Relaxed structures from a DFT study of these cases:
- dicarbonyl(cyclopentadienyl)(ethyl)ruthenium adsorbed on a full inhibitor layer of (dimethylamino)trimethylsilane (bound by SiMe3(NMe2) → SiC5H14N* + ½ H2; 1.9 per nm²) on bare Ru(0001)
- the reaction RuCpEt(CO)2 → Ru(C5H5)Et(CO)* + CO* (RuCpEt(CO)2 = dicarbonyl(cyclopentadienyl)(ethyl)ruthenium) at a full inhibitor layer of (dimethylamino)trimethylsilane (bound by SiMe3(NMe2) → SiC5H14N* + ½ H2; 1.9 per nm²) on bare Ru(0001)
- the reaction RuCpEt(CO)2 → C9H9O2Ru* + H* (by C-H scission; RuCpEt(CO)2 = dicarbonyl(cyclopentadienyl)(ethyl)ruthenium) at a full inhibitor layer of (dimethylamino)trimethylsilane (bound by SiMe3(NMe2) → SiC5H14N* + ½ H2; 1.9 per nm²) on bare Ru(0001)
- the reaction [C5H14NSi]* + RuCpEt(CO)2 → Et* + [C5H14NSi]Ru(C5H5)(CO)2* (RuCpEt(CO)2 = dicarbonyl(cyclopentadienyl)(ethyl)ruthenium) at a full inhibitor layer of (dimethylamino)trimethylsilane (bound by SiMe3(NMe2) → SiC5H14N* + ½ H2; 1.9 per nm²) on bare Ru(0001)
- dicarbonyl(cyclopentadienyl)(ethyl)ruthenium adsorbed on a full inhibitor layer of (dimethylamino)trimethylsilane (bound by SiMe3(NMe2) → SiC5H14N* + ½ H2; 1.9 per nm²), less one molecule per cell, on bare Ru(0001)
- the reaction RuCpEt(CO)2 → Ru(C5H5)Et(CO)* + CO* (RuCpEt(CO)2 = dicarbonyl(cyclopentadienyl)(ethyl)ruthenium) at a full inhibitor layer of (dimethylamino)trimethylsilane (bound by SiMe3(NMe2) → SiC5H14N* + ½ H2; 1.9 per nm²), less one molecule per cell, on bare Ru(0001)

They can include metastable forms and reference structures, such as a clean host or a free molecule. Learned potentials proposed many of the starting structures, and made any amorphous part.

A slab (C24H52N3O2Ru101Si3), relaxed in r2SCAN+rVV10 with the first 50 atoms held:
185
Lattice="13.485 0 0 -6.7425 11.6784 0 0 0 30" pbc="T T F"
Ru 0 1.557 6
Ru 2.697 1.557 6
Ru 5.394 1.557 6
Ru 8.091 1.557 6
Ru 10.788 1.557 6
Ru -1.349 3.893 6
Ru 1.348 3.893 6
Ru 4.045 3.893 6
Ru 6.742 3.893 6
Ru 9.439 3.893 6
Ru -2.697 6.229 6
Ru 0 6.229 6
Ru 2.697 6.229 6
Ru 5.394 6.229 6
Ru 8.091 6.229 6
Ru -4.046 8.564 6
Ru -1.349 8.564 6
Ru 1.348 8.564 6
Ru 4.045 8.564 6
Ru 6.742 8.564 6
Ru -5.394 10.9 6
Ru -2.697 10.9 6
Ru 0 10.9 6
Ru 2.697 10.9 6
Ru 5.394 10.9 6
Ru 1.348 0.779 8.126
Ru 4.045 0.779 8.126
Ru 6.742 0.779 8.126
Ru 9.439 0.779 8.126
Ru 12.136 0.779 8.126
Ru 0 3.114 8.126
Ru 2.697 3.114 8.126
Ru 5.394 3.114 8.126
Ru 8.091 3.114 8.126
Ru 10.788 3.114 8.126
Ru -1.349 5.45 8.126
Ru 1.348 5.45 8.126
Ru 4.045 5.45 8.126
Ru 6.742 5.45 8.126
Ru 9.439 5.45 8.126
Ru -2.697 7.786 8.126
Ru 0 7.786 8.126
Ru 2.697 7.786 8.126
Ru 5.394 7.786 8.126
Ru 8.091 7.786 8.126
Ru -4.046 10.121 8.126
Ru -1.349 10.121 8.126
Ru 1.348 10.121 8.126
Ru 4.045 10.121 8.126
Ru 6.742 10.121 8.126
Ru -0.002 1.55 10.233
Ru 8.091 1.557 10.233
Ru -1.35 3.894 10.23
Ru 1.36 3.89 10.229
Ru 6.742 3.88 10.246
Ru -2.69 6.218 10.231
Ru -0.002 6.217 10.23
Ru 5.375 6.229 10.245
Ru 8.111 6.225 10.249
Ru 4.033 8.562 10.224
Ru -5.392 10.921 10.244
Ru -2.703 10.893 10.245
Ru 2.678 1.569 10.252
Ru 5.41 1.558 10.27
Ru 10.788 1.551 10.253
Ru 4.042 3.894 10.271
Ru 9.434 3.89 10.263
Ru 2.706 6.234 10.262
Ru -4.035 8.564 10.271
Ru -1.35 8.556 10.257
Ru 1.349 8.567 10.263
Ru 6.722 8.563 10.253
Ru 0.01 10.908 10.26
Ru 2.687 10.904 10.257
Ru 5.381 10.903 10.255
Ru 4.066 0.793 12.307
Ru 9.439 0.781 12.301
Ru 12.081 0.785 12.295
Ru 2.684 3.09 12.287
Ru 5.401 3.119 12.301
Ru 8.095 3.086 12.292
Ru 10.764 3.092 12.296
Ru 1.36 5.448 12.269
Ru 9.473 5.443 12.321
Ru -1.368 5.461 12.3
Ru 6.765 5.454 12.278
Ru 0.028 7.767 12.309
Ru 2.702 7.799 12.287
Ru 5.423 7.754 12.328
Ru 8.06 7.786 12.284
Ru -4.092 10.147 12.3
Ru -1.336 10.142 12.287
Ru 1.399 10.105 12.308
Ru 4.033 10.117 12.285
Ru 6.726 10.144 12.305
Ru 1.327 0.749 12.388
Ru 6.704 0.753 12.395
Ru -0.006 3.119 12.429
Ru 4.028 5.43 12.405
Ru -2.693 7.807 12.426
C 6.502 6.984 14.034
C 5.532 0.011 14.054
H 6.897 5.905 14.146
C -5.566 11.054 14.057
H -0.267 7.766 14.227
H 7.05 10.281 14.164
H -1.466 10.561 14.153
H 4.527 0.511 14.263
C 0.062 3.381 14.251
H -4.65 10.416 14.269
H 7.34 7.595 14.443
C -2.921 8.109 14.407
H 0.215 6.039 14.529
Ru -2.506 6.192 14.57
H 4.234 3.235 14.693
H 5.839 4 14.74
H 8.432 4.562 14.673
N 4.182 5.348 14.703
H 3.254 8.422 14.837
C -0.46 6.836 14.851
H 5.061 11.198 14.87
H 2.282 4.489 14.961
H 2.296 6.258 15.011
H 1.116 9.901 15.007
H 8.041 2.225 15.104
H 10.728 3.235 15.132
C 4.811 4.071 15.11
H 1.999 11.421 15.097
O -3.211 8.982 15.173
C 9.248 4.916 15.284
C 2.835 5.361 15.309
Si 5.122 6.789 15.281
O 0.157 3.618 15.388
H 10.896 0.842 15.587
C 10.454 4.195 15.552
C 3.991 8.223 15.621
C 1.247 10.814 15.607
H 4.602 9.125 15.704
Si 6.359 0.031 15.78
Si 0.989 0.059 15.822
C 11.701 0.119 15.781
H 3.29 0.928 15.828
H 2.13 2.253 15.766
C 9.291 6.126 16.035
N 12.933 0.806 16.099
H 8.54 6.899 16.051
C 2.336 1.285 16.22
C 7.755 2.357 16.155
H 4.819 3.958 16.2
C -0.04 7.288 16.248
H 0.964 7.729 16.232
H 7.575 3.422 16.326
C -2.252 4.97 16.447
H 2.891 5.313 16.407
N 6.559 1.607 16.463
H 3.472 8.083 16.575
H -1.656 9.765 16.617
H 1.644 10.513 16.582
H 4.614 11.139 16.598
H -0.714 8.04 16.658
H 7.114 9.498 16.689
H 8.618 2.074 16.781
H -1.282 4.692 16.817
C -2.972 6.162 16.759
H 6.599 5.544 16.906
H -0.012 6.444 16.94
H -4.635 9.752 16.887
C 5.851 6.338 16.954
C -5.609 10.24 16.952
C -1.453 10.766 16.989
H 11.941 2.268 17.225
H -2.423 11.229 17.171
H 2.451 1.42 17.299
C -0.704 1.572 17.324
H -2.652 6.955 17.416
H 6.335 7.218 17.387
H 0.188 2.163 17.531
H 5.071 6.026 17.655
C 6.05 1.943 17.78
H 5.942 3.03 17.87
H -0.931 10.684 17.948
H 5.073 1.496 17.952
H -5.786 10.53 17.993
H 12.574 0.93 18.196
H 6.723 1.622 18.591

A slab (C15H42N3Ru100Si3), relaxed in r2SCAN+rVV10 with the first 50 atoms held:
163
Lattice="13.485 0 0 -6.7425 11.6784 0 0 0 25" pbc="T T F"
Ru 0 1.557 6
Ru 2.697 1.557 6
Ru 5.394 1.557 6
Ru 8.091 1.557 6
Ru 10.788 1.557 6
Ru -1.349 3.893 6
Ru 1.348 3.893 6
Ru 4.045 3.893 6
Ru 6.742 3.893 6
Ru 9.439 3.893 6
Ru -2.697 6.229 6
Ru 0 6.229 6
Ru 2.697 6.229 6
Ru 5.394 6.229 6
Ru 8.091 6.229 6
Ru -4.046 8.564 6
Ru -1.349 8.564 6
Ru 1.348 8.564 6
Ru 4.045 8.564 6
Ru 6.742 8.564 6
Ru -5.394 10.9 6
Ru -2.697 10.9 6
Ru 0 10.9 6
Ru 2.697 10.9 6
Ru 5.394 10.9 6
Ru 1.348 0.779 8.126
Ru 4.045 0.779 8.126
Ru 6.742 0.779 8.126
Ru 9.439 0.779 8.126
Ru 12.136 0.779 8.126
Ru 0 3.114 8.126
Ru 2.697 3.114 8.126
Ru 5.394 3.114 8.126
Ru 8.091 3.114 8.126
Ru 10.788 3.114 8.126
Ru -1.349 5.45 8.126
Ru 1.348 5.45 8.126
Ru 4.045 5.45 8.126
Ru 6.742 5.45 8.126
Ru 9.439 5.45 8.126
Ru -2.697 7.786 8.126
Ru 0 7.786 8.126
Ru 2.697 7.786 8.126
Ru 5.394 7.786 8.126
Ru 8.091 7.786 8.126
Ru -4.046 10.121 8.126
Ru -1.349 10.121 8.126
Ru 1.348 10.121 8.126
Ru 4.045 10.121 8.126
Ru 6.742 10.121 8.126
Ru 2.69 1.563 10.249
Ru 8.1 1.553 10.236
Ru -1.348 3.891 10.243
Ru 1.35 3.896 10.249
Ru 6.745 3.88 10.245
Ru 5.378 6.229 10.249
Ru 8.102 6.225 10.245
Ru -1.348 8.549 10.248
Ru 4.039 8.568 10.23
Ru 6.726 8.558 10.247
Ru -5.394 10.905 10.222
Ru -2.707 10.896 10.247
Ru -0.005 1.557 10.254
Ru 5.408 1.559 10.262
Ru 10.792 1.552 10.257
Ru 4.046 3.899 10.261
Ru 9.441 3.894 10.258
Ru -2.7 6.23 10.258
Ru 0.005 6.232 10.257
Ru 2.706 6.23 10.257
Ru -4.037 8.565 10.265
Ru 1.343 8.561 10.257
Ru 0.007 10.904 10.25
Ru 2.694 10.907 10.255
Ru 5.385 10.909 10.257
Ru 1.344 0.756 12.338
Ru 4.07 0.799 12.309
Ru 9.417 0.768 12.296
Ru 0.021 3.147 12.285
Ru 2.671 3.098 12.283
Ru 5.409 3.122 12.296
Ru 8.097 3.096 12.294
Ru 10.765 3.133 12.292
Ru 1.331 5.449 12.297
Ru 9.479 5.434 12.305
Ru -1.348 5.453 12.303
Ru 6.77 5.45 12.294
Ru 5.433 7.749 12.336
Ru -2.682 7.763 12.308
Ru 0.008 7.769 12.304
Ru 2.688 7.812 12.292
Ru 8.099 7.768 12.301
Ru -4.071 10.119 12.319
Ru -1.347 10.116 12.305
Ru 1.393 10.098 12.307
Ru 4.03 10.101 12.287
Ru 6.739 10.125 12.296
Ru 6.712 0.743 12.381
Ru 12.128 0.82 12.391
Ru 4.018 5.435 12.401
C 5.5 0.024 14.009
C 6.509 6.934 14.039
C -5.582 11.043 14.015
H 7.101 10.203 14.15
H -1.51 10.569 14.134
H 4.486 0.541 14.215
H 6.905 5.844 14.155
H -4.662 10.561 14.435
H 7.359 7.513 14.472
N 12.233 0.972 14.718
H 3.94 3.297 14.721
N 4.065 5.407 14.713
H 8.191 1.873 14.836
H 10.897 2.609 14.804
H -0.878 3.069 14.838
H 5.594 3.922 14.825
H 10.219 0.392 14.855
H 1.441 2.754 14.917
H 2.055 4.781 14.855
H 4.623 10.729 14.885
H 2.278 6.528 14.972
H 3.467 8.614 14.987
H 1.679 10.793 15.042
C 11.191 0.067 15.239
C 11.887 2.33 15.193
C 4.563 4.085 15.157
Si 0.422 0.514 15.285
C 2.7 5.566 15.263
Si 5.14 6.752 15.299
H 0.562 9.539 15.557
C 1.431 2.016 15.72
H 7.839 3.346 15.735
Si 6.24 0.084 15.754
C 7.927 2.255 15.83
C 4.112 8.226 15.779
C 0.918 10.548 15.791
H 2.466 1.691 15.871
H 4.796 9.025 16.076
H 4.526 3.992 16.25
H 11.154 0.077 16.337
N 6.686 1.667 16.292
H 11.842 2.363 16.293
H 2.704 5.479 16.36
H 8.767 2.048 16.515
H -2.202 10.163 16.528
H 1.081 2.484 16.645
H 3.5 7.986 16.654
H 6.664 5.393 16.763
H 6.491 10.274 16.774
H 1.396 10.524 16.775
H 4.013 0.127 16.894
C 5.944 6.201 16.908
C -1.862 11.139 16.886
C 6.989 11.238 16.896
H 6.49 7.052 17.326
H -5.491 11.039 17.279
C 6.322 2.16 17.607
H 6.298 3.255 17.604
H 13.195 0.123 17.664
H 5.216 5.882 17.659
H 5.334 1.806 17.901
H -1.526 11.014 17.919
H 7.041 1.856 18.385

A slab (C15H42N3Ru100Si3), relaxed in r2SCAN+rVV10 with the first 50 atoms held:
163
Lattice="13.485 0 0 -6.7425 11.6784 0 0 0 25" pbc="T T F"
Ru 0 1.557 6
Ru 2.697 1.557 6
Ru 5.394 1.557 6
Ru 8.091 1.557 6
Ru 10.788 1.557 6
Ru -1.349 3.893 6
Ru 1.348 3.893 6
Ru 4.045 3.893 6
Ru 6.742 3.893 6
Ru 9.439 3.893 6
Ru -2.697 6.229 6
Ru 0 6.229 6
Ru 2.697 6.229 6
Ru 5.394 6.229 6
Ru 8.091 6.229 6
Ru -4.046 8.564 6
Ru -1.349 8.564 6
Ru 1.348 8.564 6
Ru 4.045 8.564 6
Ru 6.742 8.564 6
Ru -5.394 10.9 6
Ru -2.697 10.9 6
Ru 0 10.9 6
Ru 2.697 10.9 6
Ru 5.394 10.9 6
Ru 1.348 0.779 8.126
Ru 4.045 0.779 8.126
Ru 6.742 0.779 8.126
Ru 9.439 0.779 8.126
Ru 12.136 0.779 8.126
Ru 0 3.114 8.126
Ru 2.697 3.114 8.126
Ru 5.394 3.114 8.126
Ru 8.091 3.114 8.126
Ru 10.788 3.114 8.126
Ru -1.349 5.45 8.126
Ru 1.348 5.45 8.126
Ru 4.045 5.45 8.126
Ru 6.742 5.45 8.126
Ru 9.439 5.45 8.126
Ru -2.697 7.786 8.126
Ru 0 7.786 8.126
Ru 2.697 7.786 8.126
Ru 5.394 7.786 8.126
Ru 8.091 7.786 8.126
Ru -4.046 10.121 8.126
Ru -1.349 10.121 8.126
Ru 1.348 10.121 8.126
Ru 4.045 10.121 8.126
Ru 6.742 10.121 8.126
Ru 0.002 1.559 10.208
Ru 1.35 3.889 10.246
Ru 4.054 3.892 10.245
Ru -2.686 6.224 10.245
Ru -0.002 6.217 10.24
Ru 8.073 6.227 10.25
Ru -1.352 8.565 10.248
Ru 1.356 8.57 10.25
Ru 6.732 8.568 10.218
Ru 2.696 10.906 10.227
Ru 5.389 10.898 10.249
Ru 2.705 1.556 10.257
Ru 5.395 1.554 10.259
Ru 8.096 1.557 10.269
Ru 10.787 1.566 10.282
Ru -1.35 3.889 10.261
Ru 6.747 3.904 10.271
Ru 9.444 3.88 10.269
Ru 2.695 6.226 10.254
Ru 5.399 6.227 10.252
Ru -4.052 8.572 10.25
Ru 4.034 8.571 10.256
Ru -5.39 10.896 10.251
Ru -2.699 10.899 10.251
Ru 0.011 10.899 10.258
Ru 12.138 0.75 12.309
Ru 1.379 0.767 12.332
Ru 4.049 0.784 12.304
Ru 6.746 0.82 12.311
Ru 9.416 0.759 12.309
Ru 0.019 3.096 12.332
Ru 2.743 3.132 12.296
Ru 5.392 3.081 12.302
Ru 8.092 3.081 12.307
Ru -1.305 5.443 12.288
Ru 1.354 5.429 12.291
Ru 4.018 5.441 12.293
Ru 9.441 5.466 12.285
Ru -2.736 7.782 12.309
Ru -0.003 7.778 12.304
Ru 2.737 7.762 12.302
Ru 5.37 7.821 12.275
Ru 8.127 7.785 12.314
Ru -1.341 10.13 12.327
Ru 4.037 10.113 12.299
Ru 6.741 10.08 12.284
Ru -4.057 10.155 12.296
Ru 10.812 3.14 12.411
Ru 6.693 5.473 12.402
Ru 1.323 10.08 12.392
C -0.003 1.58 13.92
C 9.16 7.02 14.028
C 0.097 9.315 13.989
H 12.637 0.794 14.133
H -0.237 8.186 14.098
H 9.404 5.907 14.152
H -0.893 9.863 14.223
H 0.927 1.038 14.292
H -3.439 7.538 14.472
N 6.618 5.691 14.735
H 4.877 6.905 14.845
H 6.062 8.905 14.766
N 11.287 3.246 14.88
H 8.022 4.125 14.946
H 0.453 5.041 14.881
H 4.575 5.16 14.875
H 6.338 3.613 14.959
H -1.9 5.349 14.972
H 2.83 7.879 15.044
H 7.967 0.662 15.084
H 10.514 1.297 15.075
H 9.311 2.568 15.114
H 3.52 10.923 15.121
C 5.248 5.954 15.227
Si 7.727 7.053 15.241
Si -0.496 2.762 15.268
C 7.027 4.389 15.305
C 10.314 2.299 15.446
H 1.648 3.908 15.486
C -2.44 4.557 15.502
H 9.982 4.773 15.466
C 6.816 8.66 15.521
H 7.557 9.467 15.496
C 0.607 4.229 15.596
H 1.505 6.842 15.557
Si 0.87 9.222 15.73
C 2.031 7.769 15.787
C 7.814 0.229 16.089
C 3.168 10.681 16.143
H 6.735 0.127 16.234
N 1.725 10.623 16.244
H 5.22 5.967 16.327
H 7.021 4.411 16.402
H 3.611 9.725 16.42
H 10.339 2.295 16.545
H -1.16 8.062 16.546
H 6.344 8.66 16.51
H -2.14 4.566 16.562
H 0.468 4.607 16.614
H 12.458 0.83 16.786
H 8.186 0.944 16.834
H 2.49 7.667 16.775
H 3.557 11.443 16.828
C -0.517 1.791 16.877
C -0.594 8.942 16.866
H -1.285 9.79 16.859
H 8.97 5.745 17.043
C 8.372 6.652 16.966
H 0.52 1.588 17.162
H 8.999 7.488 17.291
H -0.975 2.345 17.702
H 7.549 6.574 17.683
H -0.268 8.782 17.896

A slab (C24H52N3O2Ru101Si3), relaxed in r2SCAN+rVV10 with the first 50 atoms held:
185
Lattice="13.485 0 0 -6.7425 11.6784 0 0 0 30" pbc="T T F"
Ru 0 1.557 6
Ru 2.697 1.557 6
Ru 5.394 1.557 6
Ru 8.091 1.557 6
Ru 10.788 1.557 6
Ru -1.349 3.893 6
Ru 1.348 3.893 6
Ru 4.045 3.893 6
Ru 6.742 3.893 6
Ru 9.439 3.893 6
Ru -2.697 6.229 6
Ru 0 6.229 6
Ru 2.697 6.229 6
Ru 5.394 6.229 6
Ru 8.091 6.229 6
Ru -4.046 8.564 6
Ru -1.349 8.564 6
Ru 1.348 8.564 6
Ru 4.045 8.564 6
Ru 6.742 8.564 6
Ru -5.394 10.9 6
Ru -2.697 10.9 6
Ru 0 10.9 6
Ru 2.697 10.9 6
Ru 5.394 10.9 6
Ru 1.348 0.779 8.126
Ru 4.045 0.779 8.126
Ru 6.742 0.779 8.126
Ru 9.439 0.779 8.126
Ru 12.136 0.779 8.126
Ru 0 3.114 8.126
Ru 2.697 3.114 8.126
Ru 5.394 3.114 8.126
Ru 8.091 3.114 8.126
Ru 10.788 3.114 8.126
Ru -1.349 5.45 8.126
Ru 1.348 5.45 8.126
Ru 4.045 5.45 8.126
Ru 6.742 5.45 8.126
Ru 9.439 5.45 8.126
Ru -2.697 7.786 8.126
Ru 0 7.786 8.126
Ru 2.697 7.786 8.126
Ru 5.394 7.786 8.126
Ru 8.091 7.786 8.126
Ru -4.046 10.121 8.126
Ru -1.349 10.121 8.126
Ru 1.348 10.121 8.126
Ru 4.045 10.121 8.126
Ru 6.742 10.121 8.126
Ru -0.009 1.568 10.205
Ru 4.053 3.891 10.238
Ru -2.692 6.227 10.242
Ru 0.006 6.234 10.243
Ru -4.056 8.556 10.244
Ru 4.038 8.564 10.248
Ru 6.741 8.564 10.229
Ru -5.384 10.899 10.248
Ru 2.697 10.907 10.24
Ru 5.391 10.902 10.248
Ru 5.384 1.544 10.26
Ru 2.707 1.551 10.262
Ru 8.093 1.565 10.251
Ru 10.784 1.572 10.27
Ru -1.348 3.897 10.25
Ru 1.35 3.897 10.253
Ru 6.736 3.902 10.274
Ru 9.443 3.893 10.264
Ru 2.696 6.23 10.255
Ru 5.403 6.23 10.255
Ru 8.075 6.227 10.267
Ru -1.328 8.562 10.251
Ru 1.349 8.563 10.253
Ru -2.698 10.902 10.254
Ru 0.006 10.9 10.251
Ru 1.303 0.783 12.321
Ru 6.746 0.804 12.277
Ru 9.433 0.812 12.279
Ru 12.144 0.772 12.311
Ru 0.002 3.11 12.325
Ru 5.402 3.09 12.293
Ru 8.095 3.095 12.289
Ru 2.707 3.164 12.284
Ru 9.444 5.442 12.273
Ru -1.323 5.467 12.277
Ru 1.352 5.456 12.294
Ru 4.012 5.463 12.292
Ru 2.706 7.746 12.278
Ru -2.689 7.792 12.277
Ru 5.38 7.814 12.289
Ru 8.12 7.794 12.342
Ru -4.063 10.109 12.295
Ru -1.334 10.105 12.314
Ru 4.079 10.129 12.273
Ru 6.741 10.101 12.279
Ru 10.801 3.169 12.409
Ru 6.722 5.44 12.402
Ru -0.021 7.83 12.389
Ru 1.424 10.13 12.357
Ru 4.061 0.821 12.474
H -4.104 11.65 13.299
C -0.132 1.724 13.978
H 12.508 0.94 14.169
C -0.843 8.768 14.198
H -1.309 9.827 14.232
H 0.783 1.181 14.326
C 8.538 7.74 14.436
H 9.092 0.495 14.54
C 4.104 1.394 14.491
H 5.035 7.958 14.485
H 3.818 10.498 14.478
H 4.446 5.863 14.627
N 1.723 10.192 14.622
H 7.357 0.318 14.666
H 2.277 2.676 14.692
N 6.532 5.398 14.707
H -3.991 7.272 14.708
H -1.639 8.162 14.66
H 3.304 8.804 14.739
H 7.016 3.342 14.763
N 11.147 3.419 14.826
H 4.849 4.139 14.804
H 9.956 5.166 14.758
H -1.804 5.471 14.771
H -4.885 8.778 14.795
H 0.384 5.15 14.865
H 9.203 2.607 14.984
C 3.096 9.835 15
C 1.558 11.589 15.024
H 8.358 4.442 15.109
C 5.131 5.151 15.105
H 1.954 6.936 15.073
C 3.151 2.238 15.166
C -2.583 4.822 15.186
Si -0.662 2.918 15.305
C 7.3 4.276 15.268
H 5.843 0.363 15.417
Si 7.14 6.987 15.372
C 5.634 8.066 15.407
Si 0.562 9.015 15.388
C 5.034 1.058 15.53
H 10.502 1.523 15.453
C 10.161 2.555 15.498
H 5.899 9.118 15.489
C 0.368 4.419 15.675
H 1.403 4.148 15.885
C 1.503 7.493 15.898
O 7.023 10.945 15.937
H 8.39 0.049 16.112
H 3.271 9.979 16.078
C -5.389 11.349 16.099
H 5.005 5.226 16.196
H 4.971 7.799 16.236
H 7.112 4.163 16.345
H -2.619 4.963 16.278
Ru 3.068 0.269 16.407
H 0.799 6.831 16.403
C 3.541 2.486 16.511
H 10.033 2.835 16.553
H -0.032 4.89 16.579
H 2.276 7.754 16.626
C -3.221 10.174 16.642
C 4.735 1.742 16.745
O -2.972 9.057 16.81
H 12.199 1.106 16.975
C -0.773 2.067 16.981
C 0.077 9.766 17.044
H -0.531 10.669 16.996
H 3.036 3.123 17.223
H 8.574 6.105 17.241
C 7.652 6.684 17.157
H 0.246 1.888 17.339
H 7.844 7.661 17.613
H -0.493 9.025 17.61
H 0.979 9.992 17.622
H 5.299 1.702 17.665
H -1.263 2.718 17.711
H 6.88 6.189 17.753
C 2.608 0.33 18.515
H -6.015 10.921 18.648
H 2.149 1.308 18.683
H -4.592 9.925 18.945
H 3.579 0.331 19.016
C -5.018 10.92 19.094
H -5.146 11.057 20.174

A slab (C24H52N3O2Ru101Si3), relaxed in r2SCAN+rVV10 with the first 50 atoms held:
185
Lattice="13.485 0 0 -6.7425 11.6784 0 0 0 30" pbc="T T F"
Ru 0 1.557 6
Ru 2.697 1.557 6
Ru 5.394 1.557 6
Ru 8.091 1.557 6
Ru 10.788 1.557 6
Ru -1.349 3.893 6
Ru 1.348 3.893 6
Ru 4.045 3.893 6
Ru 6.742 3.893 6
Ru 9.439 3.893 6
Ru -2.697 6.229 6
Ru 0 6.229 6
Ru 2.697 6.229 6
Ru 5.394 6.229 6
Ru 8.091 6.229 6
Ru -4.046 8.564 6
Ru -1.349 8.564 6
Ru 1.348 8.564 6
Ru 4.045 8.564 6
Ru 6.742 8.564 6
Ru -5.394 10.9 6
Ru -2.697 10.9 6
Ru 0 10.9 6
Ru 2.697 10.9 6
Ru 5.394 10.9 6
Ru 1.348 0.779 8.126
Ru 4.045 0.779 8.126
Ru 6.742 0.779 8.126
Ru 9.439 0.779 8.126
Ru 12.136 0.779 8.126
Ru 0 3.114 8.126
Ru 2.697 3.114 8.126
Ru 5.394 3.114 8.126
Ru 8.091 3.114 8.126
Ru 10.788 3.114 8.126
Ru -1.349 5.45 8.126
Ru 1.348 5.45 8.126
Ru 4.045 5.45 8.126
Ru 6.742 5.45 8.126
Ru 9.439 5.45 8.126
Ru -2.697 7.786 8.126
Ru 0 7.786 8.126
Ru 2.697 7.786 8.126
Ru 5.394 7.786 8.126
Ru 8.091 7.786 8.126
Ru -4.046 10.121 8.126
Ru -1.349 10.121 8.126
Ru 1.348 10.121 8.126
Ru 4.045 10.121 8.126
Ru 6.742 10.121 8.126
Ru 0.001 1.559 10.241
Ru 2.708 1.555 10.238
Ru 8.084 1.556 10.247
Ru -1.342 3.891 10.223
Ru 9.445 3.892 10.25
Ru -2.69 6.216 10.241
Ru 0.009 6.225 10.243
Ru 2.698 6.222 10.244
Ru -4.058 8.571 10.246
Ru -1.329 8.555 10.235
Ru 6.729 8.565 10.215
Ru -5.387 10.898 10.247
Ru -2.69 10.89 10.245
Ru 5.396 1.545 10.268
Ru 10.798 1.568 10.253
Ru 1.354 3.896 10.256
Ru 4.045 3.887 10.261
Ru 6.737 3.909 10.301
Ru 5.401 6.228 10.26
Ru 8.072 6.222 10.253
Ru 1.351 8.566 10.253
Ru 4.04 8.571 10.251
Ru 0.007 10.898 10.274
Ru 2.692 10.898 10.269
Ru 5.385 10.901 10.254
Ru 1.322 0.732 12.276
Ru 6.753 0.795 12.311
Ru 9.469 0.806 12.306
Ru 12.181 0.756 12.297
Ru -0.026 3.125 12.273
Ru 2.679 3.124 12.347
Ru 5.41 3.119 12.316
Ru 8.107 3.1 12.316
Ru 10.781 3.089 12.343
Ru -1.321 5.407 12.284
Ru 1.34 5.453 12.289
Ru 4.027 5.461 12.289
Ru 9.444 5.49 12.301
Ru -2.717 7.796 12.269
Ru -0.007 7.787 12.332
Ru 2.716 7.76 12.282
Ru 5.378 7.816 12.273
Ru 8.129 7.784 12.313
Ru -4.084 10.145 12.291
Ru -1.352 10.067 12.343
Ru 4.079 10.116 12.294
Ru 6.744 10.122 12.29
Ru 3.982 0.814 12.413
Ru 6.688 5.495 12.423
Ru 1.4 10.108 12.407
H -1.389 11.659 13.31
C 9.141 7.019 14.049
C 9.727 2.453 14.094
C 3.617 1.829 14.186
H 9.364 5.906 14.223
C -0.829 8.436 14.186
H 9.634 1.337 14.282
H 8.7 2.864 14.305
H -1.298 9.461 14.304
H 1.387 2.215 14.457
H -3.482 7.551 14.485
H -1.569 7.755 14.622
H -0.961 4.491 14.654
H 2.488 7 14.651
H 6.055 9.01 14.743
H 7.839 0.464 14.796
C 2.41 2.42 14.757
H 4.554 5.295 14.834
N 6.602 5.837 14.784
H 4.857 7.04 14.791
N 1.48 10.063 14.767
H 3.429 9.242 14.884
H 3.371 11.004 14.924
H 12.531 1.208 15.015
H 6.551 3.743 14.973
H 5.688 1.851 15.053
C 4.657 2.16 15.148
C 5.214 6.095 15.203
H -0.306 11.146 15.168
H 8.121 4.471 15.346
Si 7.725 7.185 15.268
Si 0.619 8.572 15.326
C 2.868 10.097 15.27
C 0.769 11.237 15.316
C 7.045 4.593 15.439
H -2.271 5.42 15.411
H 7.54 9.621 15.445
C -1.656 4.521 15.505
H 1.187 6.207 15.505
C 1.785 7.125 15.483
C 6.818 8.801 15.5
Si 10.813 2.945 15.581
O -3.309 9.658 15.774
C 11.981 1.52 15.913
C 2.743 3.124 15.97
C -3.376 10.795 15.981
C 4.126 2.978 16.188
H 11.46 0.64 16.301
H 8.135 2.019 16.26
H 5.13 6.125 16.301
Ru 3.187 0.911 16.359
H -1.046 4.62 16.409
H 2.354 7.19 16.418
H 2.892 10.082 16.37
H 0.97 11.344 16.388
H 6.808 4.61 16.512
H 6.354 8.826 16.492
H 2.051 3.679 16.587
H -0.764 1.811 16.664
N 9.727 3.208 16.934
H 4.682 3.384 17.021
H 9.031 5.89 16.981
C 8.42 6.794 16.97
C 0.009 8.867 17.08
H -0.747 9.65 17.142
C 8.645 2.279 17.187
H 9.048 7.637 17.274
C 1.734 0.508 17.429
H -0.451 7.942 17.443
H 5.485 0.544 17.623
H 8.979 1.343 17.667
H 7.634 6.687 17.723
H 0.819 9.117 17.773
H 7.905 2.736 17.857
H -2.462 4.472 18.012
O 0.833 0.26 18.106
C 4.48 0.626 18.051
C 10.275 3.702 18.188
H -2.553 10.183 18.47
H 4.434 1.566 18.608
H 10.737 2.905 18.793
H 9.477 4.15 18.792
C -2.543 11.144 18.987
H -3.508 11.254 19.485
H -1.778 11.081 19.77
